Relaxed structures from a DFT study of the reaction Al(N(CH3)3)* → Al* + N(CH3)3* on Rh(111) precovered with 11.9 AlF per nm²

They can include metastable forms and reference structures, such as a clean host or a free molecule. Learned potentials proposed many of the starting structures, and made any amorphous part.

A slab (Al12F12Rh64), relaxed in rev-vdW-DF2 with the first 32 atoms held:
88
Lattice="10.7803 0 0 -5.3901 9.336 0 0 0 27.5" pbc="T T F"
Rh 0 1.556 6
Rh 2.695 1.556 6
Rh 5.39 1.556 6
Rh 8.085 1.556 6
Rh -1.347 3.89 6
Rh 1.347 3.89 6
Rh 4.043 3.89 6
Rh 6.738 3.89 6
Rh -2.695 6.224 6
Rh 0 6.224 6
Rh 2.695 6.224 6
Rh 5.39 6.224 6
Rh -4.043 8.558 6
Rh -1.348 8.558 6
Rh 1.348 8.558 6
Rh 4.043 8.558 6
Rh 1.347 0.778 8.2
Rh 4.043 0.778 8.2
Rh 6.738 0.778 8.2
Rh 9.433 0.778 8.2
Rh 0 3.112 8.2
Rh 2.695 3.112 8.2
Rh 5.39 3.112 8.2
Rh 8.085 3.112 8.2
Rh -1.347 5.446 8.2
Rh 1.347 5.446 8.2
Rh 4.043 5.446 8.2
Rh 6.738 5.446 8.2
Rh -2.695 7.78 8.2
Rh 0 7.78 8.2
Rh 2.695 7.78 8.2
Rh 5.39 7.78 8.2
Rh -1.34 2.36 10.339
Rh 2.683 9.318 10.33
Rh 2.702 0.011 10.376
Rh 5.374 0.013 10.372
Rh 1.353 2.337 10.374
Rh 4.042 2.345 10.398
Rh 6.735 2.333 10.375
Rh -2.694 4.668 10.405
Rh -0.007 4.673 10.391
Rh 2.689 4.662 10.402
Rh 5.389 4.658 10.395
Rh -1.354 7.004 10.389
Rh 1.341 6.989 10.376
Rh 4.047 6.982 10.384
Rh 6.742 6.992 10.389
Rh -5.379 9.33 10.351
Rh -0.049 1.535 12.516
Rh 8.149 1.51 12.474
Rh 1.341 8.573 12.546
Rh -2.705 6.242 12.65
Rh 5.399 6.221 12.647
Rh -0.017 6.266 12.635
Rh -4.048 8.573 12.579
Rh 4.05 8.57 12.592
Rh 2.679 1.568 12.684
Rh 5.401 1.571 12.664
Rh -1.365 3.838 12.695
Rh 1.341 3.916 12.672
Rh 4.03 3.938 12.73
Rh 6.715 3.879 12.695
Rh 2.672 6.264 12.65
Rh -1.367 8.585 12.689
Al 7.14 2.114 14.501
Al 1.091 2.246 14.483
Al -0.013 4.752 14.526
Al 5.438 7.851 14.455
Al 2.646 7.991 14.469
Al 0.149 9.285 14.548
Al 4.046 2.381 14.624
Al 8.023 4.696 14.559
Al -1.387 7.085 14.629
Al -2.89 9.303 14.624
Al 5.36 4.842 14.727
Al 2.641 4.907 14.67
F 1.34 0.938 15.726
F 3.984 0.862 15.708
F 2.619 3.148 15.653
F -2.63 7.891 15.737
F -0.139 7.921 15.725
F 5.175 3.235 15.776
F 1.217 5.245 15.793
F 6.795 5.199 15.82
F 3.966 5.422 15.799
F -1.379 5.473 15.777
F 5.42 7.819 16.121
F 2.523 8.148 16.129
